Relaxed structures from a DFT study of N on Zr's site in free-standing monolayer ZrNCl (β)

They can include metastable forms and reference structures, such as a clean host or a free molecule. Learned potentials proposed many of the starting structures, and made any amorphous part.

A slab (Cl54N55Zr53, charge -2, net moment 1 μB), relaxed in HSE06:
162
Lattice="16.2183 9.3637 0 -16.2183 9.3637 0 0 0 22" pbc="T T F"
Cl -3.636 2.124 7.806
Cl -0.003 2.055 7.899
Cl -8.98 5.189 7.888
Cl -5.403 5.217 7.883
Cl 1.798 5.226 7.885
Cl 5.383 5.191 7.905
Cl 8.968 5.18 7.882
Cl -1.806 5.263 7.86
Cl -10.816 8.317 7.908
Cl -7.213 8.324 7.896
Cl 3.606 8.331 7.893
Cl 7.197 8.311 7.888
Cl 10.787 8.318 7.871
Cl 14.415 8.33 7.877
Cl -3.613 8.351 7.887
Cl 0.002 8.369 7.884
Cl -9.038 11.433 7.909
Cl -5.43 11.438 7.892
Cl 5.425 11.43 7.891
Cl 9.013 11.438 7.882
Cl -1.809 11.459 7.896
Cl 1.812 11.453 7.899
Cl -3.638 14.547 7.874
Cl 3.647 14.545 7.886
Cl 0.006 14.556 7.927
Cl 3.579 2.075 7.956
Cl 1.672 17.753 8.059
Zr -1.888 1.117 9.535
Zr 7.175 4.143 9.724
Zr -7.192 4.155 9.71
Zr -3.603 4.198 9.698
Zr -0.003 4.203 9.69
Zr 3.578 4.157 9.742
Zr -12.592 7.272 9.749
Zr -9.001 7.275 9.723
Zr -5.407 7.295 9.713
Zr -1.801 7.321 9.699
Zr 1.802 7.31 9.711
Zr 5.395 7.274 9.717
Zr 8.99 7.265 9.699
Zr 12.595 7.282 9.686
Zr -7.232 10.399 9.722
Zr -3.616 10.419 9.714
Zr 0.001 10.436 9.722
Zr 3.616 10.408 9.718
Zr 7.216 10.394 9.712
Zr 10.807 10.396 9.705
Zr -5.433 13.517 9.703
Zr -1.82 13.531 9.729
Zr 1.83 13.521 9.734
Zr 5.43 13.517 9.715
Zr -10.846 10.386 9.754
Zr 0.002 16.546 9.817
Zr 1.79 1.064 9.898
N -5.388 3.115 10.135
N -1.814 3.17 10.084
N 10.773 6.222 10.121
N -3.6 6.271 10.14
N -0.001 6.298 10.131
N -1.806 9.396 10.149
N 9.012 9.351 10.142
N 12.609 9.39 10.094
N -3.627 12.488 10.15
N 7.236 12.471 10.148
N -1.869 15.592 10.129
N 1.884 15.562 10.143
N 5.38 3.111 10.179
N 1.763 3.169 10.164
N -10.765 6.215 10.154
N -7.191 6.233 10.152
N 7.187 6.227 10.151
N 3.591 6.25 10.158
N -12.614 9.338 10.185
N -9.021 9.353 10.168
N -5.417 9.369 10.154
N 1.804 9.391 10.154
N 5.415 9.357 10.154
N -7.238 12.474 10.153
N -0.002 12.503 10.166
N 3.637 12.474 10.157
N 16.019 9.383 10.339
N 15.123 9.3 11.398
N -1.672 1.085 11.752
N -3.591 4.18 11.845
N -0.032 4.233 11.823
N -1.808 7.316 11.85
N 8.987 7.275 11.848
N 12.538 7.279 11.809
N 10.841 10.376 11.848
N 0.04 16.305 11.824
N 1.962 1.156 11.891
N -7.179 4.148 11.857
N 3.597 4.181 11.89
N 7.188 4.154 11.874
N -12.545 7.25 11.868
N -8.979 7.273 11.871
N -5.401 7.288 11.863
N 1.8 7.312 11.859
N 5.401 7.281 11.867
N -10.806 10.397 11.902
N -7.215 10.4 11.872
N -3.616 10.411 11.864
N -0.002 10.42 11.871
N 3.62 10.394 11.869
N 7.223 10.393 11.861
N -5.435 13.514 11.851
N -1.826 13.519 11.877
N 1.835 13.478 11.886
N 5.441 13.501 11.865
Zr -5.366 3.101 12.285
Zr -1.737 3.137 12.276
Zr 5.375 3.108 12.332
Zr -10.792 6.231 12.317
Zr -7.191 6.231 12.307
Zr 3.59 6.246 12.317
Zr 7.195 6.232 12.308
Zr 10.793 6.238 12.287
Zr -3.593 6.25 12.299
Zr -0.007 6.275 12.295
Zr 12.691 9.31 12.274
Zr -9.02 9.354 12.326
Zr -5.411 9.368 12.31
Zr -1.806 9.389 12.306
Zr 1.802 9.383 12.311
Zr 5.417 9.357 12.309
Zr 9.034 9.351 12.296
Zr -7.227 12.481 12.31
Zr -3.617 12.5 12.31
Zr -0.002 12.516 12.319
Zr 3.628 12.475 12.322
Zr 7.235 12.473 12.304
Zr -1.783 15.643 12.33
Zr 1.776 3.107 12.367
Zr -12.652 9.354 12.379
Zr 1.827 15.587 12.363
Cl -3.545 2.052 14.048
Cl -0.029 2.326 14.125
Cl -8.963 5.175 14.126
Cl -5.385 5.19 14.115
Cl 5.409 5.222 14.136
Cl 8.991 5.202 14.119
Cl -1.826 5.256 14.099
Cl 1.792 5.282 14.127
Cl 14.216 8.225 14.127
Cl -10.733 8.295 14.15
Cl -7.182 8.315 14.131
Cl -3.607 8.334 14.12
Cl -0.01 8.343 14.12
Cl 3.61 8.33 14.127
Cl 7.212 8.318 14.12
Cl 10.784 8.319 14.092
Cl -8.993 11.448 14.141
Cl -5.418 11.442 14.125
Cl -1.82 11.433 14.128
Cl 1.819 11.412 14.138
Cl 5.441 11.417 14.129
Cl 9.045 11.431 14.11
Cl -3.669 14.541 14.111
Cl 3.684 14.488 14.147
Cl 1.98 17.552 14.141
Cl 3.65 2.125 14.194
Cl -0.003 14.473 14.188

A slab (Cl54N55Zr53, charge -2, net moment 1 μB), relaxed in HSE06:
162
Lattice="16.2183 9.3637 0 -16.2183 9.3637 0 0 0 22" pbc="T T F"
Cl -0.035 2.208 7.713
Cl 14.277 8.294 7.691
Cl -3.643 2.113 7.801
Cl -8.947 5.168 7.841
Cl 1.778 5.244 7.84
Cl 5.385 5.206 7.839
Cl 8.981 5.199 7.832
Cl -10.773 8.306 7.829
Cl -7.189 8.295 7.842
Cl -3.601 8.304 7.848
Cl -0.013 8.348 7.833
Cl 3.612 8.341 7.833
Cl 7.231 8.329 7.848
Cl -9.033 11.432 7.835
Cl -5.423 11.429 7.832
Cl 5.451 11.434 7.841
Cl -1.816 11.459 7.837
Cl 1.806 11.462 7.833
Cl 3.656 14.529 7.821
Cl -3.653 14.562 7.838
Cl 1.85 17.651 7.832
Cl 3.568 2.092 7.872
Cl -5.364 5.162 7.886
Cl -1.821 5.162 7.9
Cl 10.834 8.358 7.896
Cl 9.073 11.432 7.886
Cl -0.021 14.58 7.867
Zr 14.496 10.344 9.336
Zr -12.593 7.272 9.644
Zr 1.797 7.311 9.647
Zr -5.434 13.516 9.645
Zr 1.767 1.031 9.743
Zr -7.164 4.138 9.687
Zr -3.551 4.117 9.74
Zr 7.17 4.143 9.654
Zr -0.022 4.165 9.693
Zr 3.56 4.16 9.668
Zr -8.993 7.264 9.657
Zr -5.391 7.267 9.671
Zr -1.801 7.306 9.672
Zr 5.394 7.281 9.658
Zr 8.996 7.271 9.67
Zr 12.602 7.301 9.691
Zr -10.851 10.379 9.67
Zr -7.23 10.387 9.653
Zr -3.614 10.418 9.656
Zr -0.003 10.447 9.655
Zr 3.617 10.422 9.652
Zr 7.24 10.397 9.672
Zr 10.888 10.381 9.739
Zr 5.437 13.518 9.654
Zr -1.823 13.564 9.666
Zr 1.818 13.554 9.663
Zr 0.005 16.646 9.73
N 16.143 9.383 9.872
N 5.371 3.114 10.097
N 1.737 3.177 10.093
N -10.76 6.212 10.081
N -7.18 6.214 10.112
N -3.587 6.227 10.127
N 7.185 6.23 10.094
N 10.771 6.221 10.096
N -0.003 6.291 10.098
N 3.588 6.253 10.094
N -12.614 9.328 10.087
N -9.021 9.346 10.094
N -5.41 9.356 10.095
N -1.805 9.393 10.094
N 1.803 9.401 10.084
N 5.422 9.366 10.096
N 9.044 9.358 10.127
N -7.244 12.467 10.083
N -3.623 12.494 10.091
N -0.012 12.517 10.096
N 3.629 12.489 10.09
N 7.253 12.473 10.11
N -1.879 15.636 10.084
N 1.866 15.597 10.074
N -1.773 2.972 10.211
N -5.345 3.092 10.165
N 12.756 9.411 10.194
N 1.949 1.154 11.784
N -7.165 4.138 11.835
N 7.179 4.148 11.802
N 3.587 4.175 11.814
N -0.031 4.269 11.828
N -12.553 7.254 11.785
N -8.98 7.27 11.806
N -5.402 7.288 11.82
N -1.806 7.329 11.818
N 1.811 7.333 11.796
N 5.394 7.284 11.806
N 8.972 7.266 11.817
N 12.511 7.257 11.826
N -10.814 10.395 11.815
N -7.221 10.391 11.8
N -3.618 10.414 11.804
N -0.001 10.435 11.802
N 3.618 10.411 11.8
N 7.217 10.395 11.819
N -5.448 13.493 11.792
N -1.827 13.536 11.813
N 1.823 13.505 11.811
N 5.438 13.505 11.803
N 0.009 16.366 11.763
N -3.57 4.19 11.878
N 10.836 10.359 11.872
N 14.973 9.393 12.131
N -1.643 1.108 12.201
Zr 5.366 3.1 12.247
Zr -10.808 6.241 12.245
Zr 7.178 6.223 12.249
Zr -5.417 9.373 12.248
Zr -1.803 9.406 12.249
Zr 1.807 9.403 12.24
Zr 5.405 9.363 12.249
Zr -7.242 12.465 12.239
Zr -3.619 12.499 12.249
Zr 0 12.53 12.245
Zr 3.618 12.497 12.249
Zr -5.369 3.099 12.306
Zr 1.789 3.083 12.295
Zr -7.198 6.234 12.263
Zr 3.588 6.245 12.251
Zr -3.598 6.28 12.274
Zr 0.017 6.316 12.257
Zr 9.005 9.342 12.271
Zr -12.673 9.357 12.277
Zr -9.032 9.35 12.25
Zr 7.226 12.479 12.261
Zr -5.453 15.562 12.256
Zr -1.772 15.633 12.295
Zr 1.804 15.624 12.276
Zr -1.725 3.272 12.394
Zr 12.588 9.234 12.393
Cl -3.59 2.077 14.145
Cl 3.639 2.118 14.111
Cl -8.976 5.183 14.071
Cl -5.395 5.211 14.095
Cl 5.398 5.213 14.066
Cl -1.817 5.328 14.118
Cl 1.82 5.318 14.073
Cl -10.744 8.3 14.071
Cl -7.194 8.319 14.069
Cl 3.61 8.348 14.062
Cl 7.185 8.313 14.074
Cl 10.713 8.291 14.101
Cl -3.612 8.356 14.075
Cl 0.005 8.375 14.068
Cl -9.009 11.438 14.065
Cl -5.434 11.426 14.06
Cl -1.817 11.443 14.063
Cl 1.816 11.436 14.065
Cl 5.426 11.429 14.069
Cl 9.019 11.432 14.091
Cl -7.251 14.538 14.067
Cl -3.706 14.472 14.071
Cl -0.008 14.489 14.118
Cl 3.668 14.508 14.071
Cl 1.968 17.574 14.064
Cl 0.014 2.429 14.193
Cl -2.173 17.419 14.309

A slab (Cl54N55Zr53, charge +1), relaxed in HSE06:
162
Lattice="16.2183 9.3637 0 -16.2183 9.3637 0 0 0 22" pbc="T T F"
Cl 14.405 8.316 7.789
Cl -0.002 2.03 7.881
Cl 3.607 2.081 7.915
Cl -1.807 5.13 7.935
Cl -5.372 5.166 7.93
Cl 1.782 5.233 7.885
Cl 5.389 5.214 7.891
Cl 8.992 5.191 7.887
Cl -10.796 8.29 7.886
Cl -7.18 8.295 7.904
Cl -3.584 8.305 7.917
Cl 7.202 8.341 7.901
Cl 10.823 8.326 7.902
Cl -0.008 8.353 7.909
Cl 3.593 8.362 7.904
Cl -9.008 11.424 7.891
Cl -5.393 11.431 7.902
Cl 9.035 11.438 7.924
Cl 12.598 11.442 7.857
Cl -1.794 11.471 7.925
Cl 1.787 11.495 7.932
Cl 5.399 11.472 7.917
Cl 7.228 14.544 7.908
Cl -3.595 14.573 7.903
Cl -0.008 14.555 7.862
Cl 3.535 14.6 7.938
Cl 1.756 17.709 7.885
Zr 14.355 10.413 9.502
Zr -0.026 16.593 9.507
Zr -7.186 4.147 9.714
Zr -3.586 4.141 9.745
Zr 7.187 4.149 9.685
Zr 0.008 4.174 9.687
Zr 3.605 4.191 9.689
Zr -12.6 7.284 9.69
Zr -8.987 7.265 9.69
Zr -5.387 7.265 9.71
Zr -1.794 7.295 9.709
Zr 1.798 7.312 9.69
Zr 5.389 7.299 9.692
Zr 8.973 7.269 9.684
Zr 12.569 7.257 9.667
Zr -10.786 10.39 9.689
Zr -7.203 10.381 9.693
Zr -3.602 10.401 9.709
Zr -0.001 10.431 9.715
Zr 3.598 10.43 9.711
Zr 7.206 10.407 9.708
Zr 10.807 10.381 9.727
Zr -5.436 13.5 9.685
Zr -1.824 13.532 9.729
Zr 5.42 13.526 9.71
Zr 1.793 13.553 9.749
Zr 1.895 1.095 9.759
N 5.396 3.115 10.131
N 1.781 3.191 10.111
N -10.794 6.237 10.136
N 7.178 6.237 10.132
N 10.776 6.222 10.12
N 0.004 6.261 10.136
N 3.59 6.267 10.137
N -12.564 9.31 10.112
N -8.996 9.339 10.138
N 12.645 9.358 10.148
N 16.198 9.358 10.148
N -7.228 12.462 10.133
N -1.792 15.634 10.15
N -1.797 2.97 10.209
N -7.182 6.217 10.154
N -3.583 6.216 10.166
N -5.392 9.347 10.153
N -1.793 9.378 10.16
N 1.793 9.399 10.154
N 5.399 9.384 10.153
N 9.01 9.354 10.154
N -3.612 12.489 10.155
N -0.003 12.533 10.179
N 3.591 12.517 10.167
N 7.225 12.486 10.16
N 10.851 12.458 10.176
N 1.67 15.689 10.218
N 15.603 9.017 11.341
N 14.677 9.842 11.715
N -0.375 17.166 11.711
N 1.999 1.154 11.764
N -0.029 4.209 11.814
N 3.61 4.183 11.836
N 7.194 4.154 11.834
N 12.525 7.232 11.807
N -8.979 7.261 11.841
N 1.797 7.32 11.841
N 5.391 7.296 11.843
N 8.972 7.263 11.833
N -10.791 10.398 11.836
N -7.204 10.384 11.843
N -5.442 13.502 11.833
N 3.634 16.597 11.817
N -3.537 4.138 11.878
N -5.384 7.267 11.86
N -1.796 7.303 11.855
N -3.604 10.409 11.859
N 3.601 10.43 11.86
N 7.212 10.402 11.858
N 10.834 10.355 11.872
N -0.005 10.454 11.863
N 5.427 13.52 11.856
N 9.051 13.497 11.862
N -1.834 13.569 11.875
N 1.816 13.593 11.881
Zr -1.687 3.142 12.324
Zr 1.814 3.102 12.302
Zr 5.389 3.111 12.284
Zr -10.772 6.234 12.296
Zr -7.183 6.225 12.306
Zr -3.579 6.237 12.315
Zr 7.17 6.229 12.29
Zr 10.727 6.194 12.287
Zr 0.012 6.278 12.296
Zr 3.592 6.252 12.296
Zr 12.589 9.231 12.349
Zr -9.008 9.348 12.297
Zr 8.996 9.343 12.306
Zr -12.624 9.384 12.302
Zr -5.403 9.352 12.306
Zr -1.798 9.385 12.311
Zr 1.799 9.393 12.306
Zr 5.398 9.371 12.305
Zr -7.239 12.459 12.29
Zr -3.63 12.483 12.306
Zr -0.007 12.532 12.314
Zr 3.614 12.507 12.316
Zr 7.229 12.477 12.311
Zr 10.85 12.455 12.312
Zr 1.885 15.69 12.331
Zr -1.932 15.652 12.351
Cl -0.015 2.172 14.005
Cl 12.791 11.315 13.996
Cl -0.024 14.788 13.996
Cl 1.869 17.628 14.003
Cl 3.633 2.098 14.106
Cl -8.98 5.186 14.096
Cl -5.362 5.161 14.101
Cl -1.78 5.204 14.091
Cl 1.794 5.24 14.078
Cl 5.398 5.21 14.085
Cl 8.979 5.184 14.086
Cl -10.783 8.297 14.079
Cl -7.192 8.305 14.093
Cl -3.592 8.327 14.102
Cl 3.596 8.345 14.093
Cl 7.196 8.316 14.09
Cl 10.745 8.275 14.086
Cl 0.002 8.356 14.096
Cl -9.007 11.434 14.085
Cl -5.418 11.438 14.091
Cl 9.051 11.421 14.101
Cl -1.802 11.491 14.102
Cl 1.789 11.502 14.103
Cl 5.416 11.452 14.102
Cl -3.679 14.533 14.087
Cl 3.621 14.582 14.094
Cl 14.082 8.132 14.211

A slab (Cl54N55Zr53, net moment 1 μB), relaxed in HSE06:
162
Lattice="16.2183 9.3637 0 -16.2183 9.3637 0 0 0 22" pbc="T T F"
Cl 0.012 2.211 7.738
Cl 14.283 8.269 7.725
Cl -3.635 2.115 7.834
Cl -14.379 8.326 7.846
Cl 3.616 8.342 7.85
Cl -5.426 11.421 7.846
Cl 3.564 2.101 7.873
Cl -5.352 5.142 7.921
Cl -1.804 5.094 7.949
Cl -8.96 5.181 7.871
Cl 1.777 5.208 7.88
Cl 5.383 5.203 7.859
Cl 8.984 5.206 7.85
Cl -10.819 8.331 7.872
Cl -7.2 8.286 7.864
Cl -3.596 8.278 7.866
Cl -0.008 8.327 7.852
Cl 7.245 8.342 7.869
Cl 10.875 8.387 7.937
Cl -9.049 11.431 7.859
Cl 9.094 11.439 7.922
Cl -1.812 11.456 7.851
Cl 1.809 11.476 7.853
Cl 5.45 11.457 7.864
Cl -3.649 14.569 7.858
Cl -0.022 14.603 7.896
Cl 3.626 14.573 7.86
Zr 14.49 10.341 9.307
Zr 1.726 1.015 9.627
Zr 1.807 7.318 9.647
Zr -7.229 10.383 9.649
Zr 0.002 10.443 9.649
Zr -5.435 13.507 9.64
Zr -7.168 4.144 9.697
Zr 7.178 4.149 9.653
Zr 0.008 4.162 9.714
Zr 3.583 4.169 9.672
Zr -12.611 7.292 9.665
Zr -9.001 7.268 9.664
Zr -5.392 7.26 9.676
Zr -1.796 7.303 9.674
Zr 5.401 7.296 9.655
Zr 8.996 7.274 9.674
Zr 12.602 7.279 9.698
Zr -10.847 10.397 9.678
Zr -3.614 10.406 9.651
Zr 3.617 10.437 9.651
Zr 7.238 10.41 9.677
Zr -1.825 13.54 9.663
Zr 5.428 13.531 9.661
Zr 1.808 13.566 9.671
Zr -3.546 4.114 9.762
Zr 10.883 10.384 9.762
Zr -0.023 16.651 9.751
N 16.137 9.404 9.894
N 1.768 3.139 10.142
N 5.371 3.118 10.115
N -10.786 6.232 10.101
N -7.185 6.213 10.126
N -3.582 6.21 10.143
N 7.188 6.235 10.101
N 0.006 6.273 10.11
N 3.596 6.259 10.101
N -9.028 9.348 10.103
N -5.411 9.344 10.099
N -12.665 9.39 10.126
N -1.801 9.384 10.096
N 1.809 9.404 10.087
N 5.423 9.381 10.102
N 9.051 9.369 10.144
N -7.246 12.463 10.086
N -3.626 12.482 10.093
N -0.005 12.515 10.1
N 3.617 12.511 10.102
N 7.25 12.487 10.126
N -5.444 15.582 10.104
N -1.89 15.615 10.109
N 1.834 15.639 10.108
N -5.331 3.089 10.198
N -1.746 2.9 10.303
N 12.816 9.43 10.274
N 1.921 1.153 11.779
N -7.153 4.135 11.846
N 3.592 4.194 11.824
N 7.182 4.15 11.803
N -0.007 4.28 11.842
N 12.502 7.245 11.831
N -12.562 7.278 11.799
N -8.983 7.267 11.811
N -5.396 7.279 11.825
N -1.799 7.329 11.818
N 1.815 7.343 11.795
N 5.4 7.301 11.803
N 8.972 7.266 11.817
N -10.813 10.393 11.822
N -7.218 10.385 11.798
N -3.617 10.404 11.799
N 0.002 10.433 11.797
N 3.617 10.43 11.799
N 7.219 10.406 11.826
N -5.451 13.485 11.787
N -1.825 13.511 11.811
N 1.809 13.539 11.814
N 5.436 13.516 11.81
N -0.043 16.45 11.801
N -3.531 4.186 11.898
N 10.834 10.349 11.896
Zr 1.812 9.417 12.244
Zr -7.24 12.458 12.243
Zr -5.375 3.105 12.322
Zr 5.386 3.109 12.267
Zr 1.808 3.193 12.326
Zr -10.801 6.237 12.259
Zr -7.196 6.236 12.275
Zr 7.177 6.228 12.255
Zr -3.591 6.292 12.289
Zr 3.605 6.278 12.256
Zr 0.025 6.35 12.268
Zr -12.615 9.317 12.304
Zr -9.018 9.349 12.257
Zr 8.983 9.337 12.288
Zr -5.414 9.367 12.253
Zr -1.8 9.41 12.252
Zr 5.402 9.381 12.255
Zr -3.625 12.48 12.251
Zr 0.002 12.52 12.251
Zr 3.608 12.515 12.257
Zr 7.222 12.485 12.275
Zr -5.473 15.538 12.264
Zr -1.797 15.584 12.311
Zr 1.77 15.648 12.289
Zr -1.713 3.3 12.391
Zr 12.523 9.188 12.392
N 14.863 9.856 12.383
N -0.314 0.235 12.581
Cl -3.409 1.991 14.02
Cl -5.433 11.42 14.048
Cl 3.625 2.131 14.094
Cl -8.975 5.187 14.067
Cl -5.368 5.185 14.093
Cl 5.4 5.22 14.057
Cl -1.795 5.33 14.113
Cl 1.833 5.328 14.07
Cl -14.226 8.262 14.069
Cl -10.749 8.307 14.068
Cl -7.192 8.313 14.062
Cl 7.181 8.319 14.067
Cl 10.69 8.274 14.105
Cl -3.605 8.35 14.067
Cl 0.011 8.38 14.06
Cl 3.611 8.36 14.051
Cl -9.012 11.437 14.056
Cl -1.816 11.438 14.053
Cl 5.423 11.446 14.062
Cl 9.047 11.433 14.094
Cl 1.812 11.453 14.053
Cl -7.251 14.533 14.057
Cl -3.71 14.455 14.058
Cl -0.017 14.507 14.105
Cl 3.649 14.542 14.059
Cl 0.052 2.491 14.198
Cl -2.229 17.374 14.275

A slab (Cl54N55Zr53, net moment 1 μB), relaxed in HSE06:
162
Lattice="16.2183 9.3637 0 -16.2183 9.3637 0 0 0 22" pbc="T T F"
Cl 14.4 8.314 7.805
Cl 0.003 2.024 7.907
Cl 3.613 2.087 7.925
Cl -1.807 5.132 7.947
Cl -5.382 5.17 7.943
Cl 1.782 5.235 7.9
Cl 5.384 5.215 7.907
Cl 8.973 5.181 7.897
Cl -10.793 8.29 7.9
Cl -7.184 8.291 7.922
Cl -3.589 8.293 7.933
Cl -0.012 8.34 7.926
Cl 7.184 8.34 7.915
Cl 10.784 8.31 7.894
Cl -14.464 8.354 7.906
Cl 3.588 8.36 7.922
Cl -9.01 11.42 7.906
Cl -5.404 11.416 7.915
Cl -1.803 11.45 7.932
Cl 9.014 11.442 7.932
Cl 12.594 11.437 7.883
Cl 1.786 11.481 7.943
Cl 5.388 11.472 7.933
Cl -3.63 14.548 7.893
Cl 7.216 14.547 7.926
Cl -0.017 14.552 7.882
Cl 3.541 14.596 7.946
Zr 14.377 10.369 9.567
Zr -0.049 16.629 9.566
Zr 7.185 4.148 9.708
Zr 0 4.155 9.712
Zr 3.602 4.19 9.712
Zr 12.557 7.25 9.663
Zr -12.62 7.286 9.711
Zr -8.999 7.262 9.718
Zr -5.388 7.253 9.737
Zr -1.799 7.279 9.735
Zr 1.79 7.303 9.718
Zr 5.383 7.301 9.717
Zr 8.967 7.269 9.702
Zr -10.789 10.389 9.712
Zr -7.204 10.375 9.717
Zr -3.604 10.393 9.731
Zr -0.007 10.425 9.735
Zr 3.587 10.434 9.737
Zr 7.198 10.41 9.731
Zr 10.802 10.38 9.731
Zr -5.44 13.495 9.701
Zr -1.828 13.528 9.731
Zr 5.405 13.53 9.734
Zr 9.025 13.509 9.736
Zr 1.893 1.093 9.776
Zr -3.583 4.12 9.764
Zr 1.777 13.565 9.763
N 1.787 3.195 10.13
N 10.762 6.214 10.13
N -12.558 9.314 10.129
N 12.609 9.339 10.128
N -1.826 15.615 10.128
N 0.002 0.001 10.182
N -1.8 2.967 10.21
N 5.395 3.115 10.151
N -10.81 6.24 10.16
N -7.191 6.217 10.174
N -3.586 6.201 10.187
N -0.001 6.246 10.16
N 7.17 6.236 10.151
N 3.586 6.269 10.158
N -8.997 9.335 10.158
N -5.394 9.337 10.174
N -1.798 9.365 10.179
N 1.788 9.392 10.174
N 5.389 9.388 10.174
N 8.998 9.353 10.165
N -7.232 12.455 10.151
N -3.62 12.48 10.165
N -0.008 12.521 10.184
N 3.577 12.522 10.187
N 7.211 12.488 10.179
N 10.839 12.461 10.185
N 1.67 15.685 10.208
N 15.747 9.09 11.47
N 14.664 9.894 11.739
N -0.314 17.113 11.74
N 2.016 1.164 11.788
N -0.037 4.18 11.837
N 12.53 7.234 11.806
N 8.972 7.264 11.849
N -5.442 13.501 11.849
N 3.601 16.606 11.837
N -3.531 4.107 11.895
N 3.614 4.188 11.86
N 7.196 4.155 11.857
N -8.993 7.256 11.866
N -5.385 7.254 11.884
N -1.8 7.289 11.879
N 1.788 7.312 11.866
N 5.388 7.301 11.866
N -10.784 10.4 11.86
N -7.202 10.379 11.866
N -3.604 10.405 11.879
N -0.011 10.447 11.881
N 3.59 10.437 11.884
N 7.208 10.404 11.879
N 10.834 10.36 11.875
N 5.412 13.524 11.879
N 9.041 13.495 11.882
N -1.83 13.566 11.874
N 1.791 13.616 11.894
Zr -1.677 3.048 12.326
Zr 1.816 3.1 12.326
Zr 5.39 3.112 12.304
Zr -10.805 6.239 12.316
Zr -7.191 6.219 12.324
Zr -3.576 6.207 12.333
Zr 7.173 6.233 12.307
Zr 10.741 6.201 12.297
Zr 0.001 6.252 12.316
Zr 3.588 6.254 12.317
Zr 12.637 9.243 12.319
Zr -9.009 9.345 12.317
Zr -5.4 9.344 12.324
Zr 9.006 9.345 12.316
Zr -12.626 9.386 12.326
Zr -1.801 9.376 12.328
Zr 1.79 9.39 12.324
Zr 5.392 9.379 12.324
Zr 10.853 12.444 12.323
Zr -7.234 12.459 12.307
Zr -3.622 12.491 12.316
Zr -0.016 12.541 12.323
Zr 3.587 12.528 12.333
Zr 7.219 12.48 12.328
Zr -1.895 15.686 12.318
Zr 1.8 15.752 12.325
Cl 12.763 11.316 14.027
Cl -0.038 14.758 14.027
Cl 3.65 2.108 14.138
Cl 0.021 2.187 14.062
Cl -5.366 5.152 14.123
Cl -1.783 5.184 14.11
Cl 1.796 5.243 14.105
Cl 5.402 5.215 14.112
Cl 8.983 5.186 14.105
Cl -14.314 8.289 14.062
Cl -10.78 8.298 14.105
Cl -7.194 8.3 14.119
Cl -3.595 8.318 14.125
Cl -0.005 8.349 14.121
Cl 3.591 8.348 14.119
Cl 7.196 8.319 14.112
Cl 10.754 8.277 14.09
Cl -9.001 11.435 14.112
Cl -5.416 11.436 14.112
Cl 9.044 11.418 14.121
Cl -1.808 11.488 14.121
Cl 1.778 11.504 14.123
Cl 5.406 11.456 14.125
Cl -3.673 14.538 14.09
Cl 7.227 14.549 14.121
Cl 3.598 14.591 14.11
Cl 14.103 8.142 14.195
